Relaxed surfaces of Ni6Zn3Al2Ir (P1)

Miller indices refer to the conventional cell with roughly a = 5.0 Å, b = 5.4 Å, c = 6.3 Å, alpha = 89.8°, beta = 82.6°, gamma = 122.6°. A slab's termination, or an adsorbate's site, needn't be the most stable one. Unless it was free, the lattice is the bulk crystal's, which may come from another functional.

A (001) slab (4 Al, 2 Ir, 12 Ni and 6 Zn atoms), relaxed in r2SCAN with the first 8 atoms held:
24
Lattice="4.9987 0 0 2.0764 4.5749 0 0 0 24.6917" pbc="T T F"
Ni 0.819 0.558 11.306
Ni 3.305 0.59 11.318
Ni 1.793 2.86 11.347
Zn 4.3 2.931 11.305
Al 2.159 1.468 13.345
Ir 4.668 1.458 13.424
Ni 3.182 3.77 13.429
Zn 5.699 3.757 13.394
Zn 4.828 3.161 7.014
Al 1.3 0.889 7.099
Ir 3.809 0.862 7.331
Ni 2.331 3.188 7.354
Ni 4.026 4.279 9.23
Ni 5.472 2.013 9.259
Zn 2.909 1.989 9.369
Al 6.545 4.286 9.387
Al 0.301 0.271 15.52
Ni 2.779 0.276 15.454
Ni 1.294 2.557 15.482
Zn 3.77 2.572 15.524
Ni 1.651 1.139 17.415
Ni 4.133 1.116 17.439
Ni 2.622 3.441 17.443
Zn 5.147 3.434 17.613

A (001) slab (4 Al, 2 Ir, 12 Ni and 6 Zn atoms), relaxed in r2SCAN with the first 8 atoms held:
24
Lattice="4.9987 0 0 2.0764 4.5749 0 0 0 24.6825" pbc="T T F"
Al 2.159 1.468 11.254
Ir 4.668 1.458 11.333
Ni 3.182 3.77 11.337
Zn 5.699 3.757 11.303
Ni 2.798 0.312 13.345
Ni 1.315 2.551 13.384
Zn 3.767 2.586 13.432
Al 0.309 0.275 13.454
Zn 2.935 1.978 7.099
Al 6.502 4.266 7.212
Ni 5.441 1.978 7.33
Ni 3.998 4.271 7.28
Ni 0.798 0.555 9.232
Ni 3.297 0.6 9.203
Ni 1.799 2.86 9.245
Zn 4.273 2.918 9.248
Ni 1.659 1.132 15.381
Ni 4.133 1.166 15.419
Zn 5.155 3.526 15.367
Ni 2.625 3.423 15.469
Ir 5.537 2.057 17.384
Ni 4.051 4.343 17.39
Al 3.034 2.041 17.546
Zn 6.563 4.352 17.688

A (02-1) slab (10 Al, 5 Ir, 30 Ni and 15 Zn atoms), relaxed in r2SCAN with the first 12 atoms held:
60
Lattice="4.9987 0 0 1.2872 13.6181 0 0 0 22.8263" pbc="T T F"
Ni 1.547 2.584 11.336
Zn 4.064 2.621 11.338
Ir 2.216 9.408 11.316
Al 0.75 0.21 11.432
Ni 5.156 4.856 11.38
Al 4.705 9.476 11.357
Ni 3.365 11.708 11.383
Ni 5.851 11.684 11.408
Ni 3.24 0.294 11.511
Zn 2.665 4.864 11.461
Zn 1.314 7.029 11.462
Ni 3.861 7.088 11.45
Zn 2.01 4.532 7.038
Zn 4.256 8.962 7.144
Al 2.617 11.393 7.072
Al 3.742 2.121 7.232
Zn 5.617 6.749 7.246
Ni 4.545 4.512 7.292
Ir 5.112 11.35 7.257
Ni 1.305 13.601 7.344
Ni 1.19 2.195 7.435
Ni 3.123 6.739 7.369
Ni 1.778 9.007 7.402
Ni 3.781 13.585 7.357
Ir 3.042 3.568 9.214
Ni 3.659 10.347 9.221
Al 0.55 3.614 9.29
Ni 1.668 5.827 9.323
Ni 4.204 5.855 9.336
Zn 1.185 10.402 9.276
Ni 2.302 12.611 9.314
Zn 2.167 1.191 9.412
Ni 4.701 1.238 9.401
Al 2.871 7.996 9.359
Ni 5.342 8.056 9.405
Zn 4.798 12.639 9.416
Ir 5.12 1.634 13.439
Al 2.594 1.681 13.41
Ni 1.217 3.954 13.425
Zn 3.231 8.443 13.42
Ni 5.731 8.423 13.427
Ni 3.713 3.92 13.495
Al 4.844 6.08 13.479
Zn 1.838 10.708 13.477
Ni 4.329 10.714 13.453
Zn 5.455 12.876 13.502
Ni 2.354 6.144 13.605
Ni 3.007 12.948 13.561
Ni 3.604 0.629 15.411
Ni 2.193 2.937 15.376
Ir 4.294 7.474 15.447
Ni 2.913 9.785 15.45
Ni 5.414 9.785 15.442
Ni 0.822 5.209 15.469
Ni 1.561 11.983 15.493
Zn 4.708 2.968 15.641
Al 4.07 11.916 15.641
Zn 1.147 0.655 15.671
Zn 3.287 5.135 15.731
Al 1.771 7.559 15.661

A (-221) slab (10 Al, 5 Ir, 30 Ni and 15 Zn atoms), relaxed in r2SCAN with the first 12 atoms held:
60
Lattice="5.024 0 0 -1.2627 13.5697 0 0 0 22.7779" pbc="T T F"
Ni 0.943 4.143 11.309
Ir 0.299 10.937 11.341
Zn 2.819 10.905 11.343
Ni 2.064 1.87 11.431
Ni 4.564 1.88 11.355
Al 3.447 4.075 11.362
Zn 0.106 6.473 11.38
Zn 1.488 8.618 11.351
Ni 3.969 8.655 11.402
Al -0.514 13.311 11.446
Ni 2.659 6.417 11.468
Ni 1.974 13.237 11.452
Zn 0.819 9.061 7.017
Al 1.346 2.146 7.132
Zn 3.113 4.577 7.127
Zn -0.56 6.746 7.164
Al 2.467 11.414 7.194
Ni 2.535 0.015 7.338
Ni 3.901 2.191 7.287
Ir 3.325 9.057 7.28
Ni 0.032 0.003 7.362
Ni 0.596 4.538 7.439
Ni 1.94 6.816 7.371
Ni -0.086 11.36 7.373
Ir 2.423 3.209 9.224
Ni 1.801 9.974 9.216
Ni 1.061 0.934 9.34
Zn 3.603 0.884 9.349
Zn -0.076 3.166 9.298
Ni 0.413 7.725 9.265
Al -0.688 9.918 9.289
Zn 0.981 12.289 9.319
Ni 4.102 5.508 9.372
Al 1.624 5.577 9.39
Ni 2.943 7.72 9.377
Ni 3.513 12.256 9.394
Zn 4.222 0.632 13.429
Zn 0.615 2.789 13.37
Zn 1.955 5.091 13.403
Ir 4.469 5.108 13.422
Al 1.324 11.844 13.43
Ni 3.868 11.876 13.418
Ni 3.095 2.807 13.465
Ni 1.085 7.4 13.537
Al 3.589 7.461 13.503
Ni -0.082 9.598 13.486
Ni 2.429 9.606 13.454
Ni 1.741 0.584 13.566
Ni 0.231 1.573 15.446
Ni 1.569 3.764 15.392
Ni 2.969 6.025 15.425
Ni 0.986 10.53 15.414
Ir 2.341 12.836 15.428
Ni 4.079 3.747 15.475
Ni -0.436 8.278 15.481
Al 2.751 1.629 15.648
Al 0.445 5.982 15.612
Zn 3.524 10.512 15.555
Zn 2.059 8.301 15.656
Zn -0.172 12.808 15.696

A (201) slab (10 Al, 5 Ir, 30 Ni and 15 Zn atoms), relaxed in r2SCAN with the first 12 atoms held:
60
Lattice="5.4286 0 0 -2.6742 12.57 0 0 0 22.9084" pbc="T T F"
Ni 1.29 5.234 11.316
Ir 4.038 5.24 11.323
Al -0.026 11.602 11.306
Zn 2.688 11.554 11.317
Ni 1.277 1.077 11.384
Ni 4.004 1.114 11.431
Ni -0.012 7.41 11.423
Zn 2.599 7.41 11.421
Zn 2.603 3.146 11.545
Al -0.049 3.134 11.603
Ni -1.394 9.482 11.557
Ni 1.292 9.529 11.595
Zn 0.015 10.857 7.049
Al 2.672 10.884 7.131
Zn -0.076 2.448 7.2
Zn -0.079 6.752 7.155
Ir 1.374 4.57 7.27
Ni 4.035 4.566 7.295
Ni 1.306 0.392 7.389
Ni 4.009 0.372 7.394
Al 2.671 2.446 7.371
Ni 2.705 6.733 7.374
Ni -1.401 8.83 7.535
Ni 1.337 8.813 7.501
Ni 1.315 11.147 9.239
Ir -1.361 11.163 9.231
Zn -0.033 4.909 9.263
Al 2.667 4.953 9.265
Ni -1.371 7.026 9.347
Ni 1.282 7.007 9.32
Zn -0.112 0.787 9.377
Ni 2.689 0.767 9.373
Ni 1.307 2.815 9.452
Ni 4 2.863 9.487
Al -0.023 9.07 9.539
Zn 2.637 9.072 9.51
Zn 2.57 1.461 13.439
Al -0.049 5.643 13.389
Zn 2.66 5.613 13.397
Ni -1.403 11.888 13.421
Ir 1.324 11.903 13.443
Ni -0.038 1.462 13.454
Ni -1.402 7.713 13.48
Ni 1.274 7.744 13.518
Ni 4.02 3.54 13.626
Zn -0.094 9.766 13.589
Al 2.671 9.759 13.587
Ni 1.258 3.567 13.655
Ni 1.276 1.731 15.445
Ni 3.96 1.726 15.392
Ir 1.277 5.888 15.433
Ni 4.012 5.883 15.414
Ni 2.647 8.011 15.483
Ni -1.473 10.135 15.542
Ni 1.341 10.119 15.54
Al 2.688 12.254 15.544
Al 2.629 3.786 15.724
Zn -0.113 8.038 15.71
Zn -0.079 12.212 15.666
Zn -0.114 3.754 15.782

A (010) slab (6 Al, 3 Ir, 18 Ni and 9 Zn atoms), relaxed in r2SCAN with the first 12 atoms held:
36
Lattice="4.9987 0 0 -0.8175 6.2104 0 0 0 27.1043" pbc="T T F"
Al 2.827 1.192 11.716
Ni 0.317 1.297 11.763
Ni 0.824 5.373 12.411
Ni 3.337 5.388 12.38
Ir 2.187 3.198 13.086
Al -0.322 3.276 13.102
Zn 1.286 1.005 14.02
Ni 3.833 1.057 13.989
Ni 4.31 5.141 14.669
Zn 1.819 5.175 14.743
Ni 0.701 2.985 15.388
Zn 3.218 3.021 15.378
Al 0.74 1.522 7.257
Ni 3.234 1.6 7.451
Ni 1.144 5.778 7.982
Ni 3.664 5.761 8.002
Ir -0.04 3.582 8.414
Al 2.458 3.692 8.364
Ni 1.794 1.493 9.487
Zn 4.267 1.425 9.568
Ni 2.244 5.526 10.141
Zn -0.239 5.567 10.21
Zn 1.086 3.434 10.769
Ni 3.562 3.412 10.795
Al -0.079 0.786 16.297
Ni 2.424 0.865 16.332
Ni 0.39 4.977 16.923
Ni 2.899 4.971 16.978
Al 1.714 2.837 17.582
Ir 4.24 2.774 17.659
Ni 0.945 0.649 18.543
Zn 3.377 0.575 18.718
Ni 1.42 4.683 19.108
Zn 3.981 4.805 19.313
Ni 2.72 2.701 19.732
Zn 0.301 2.569 19.989
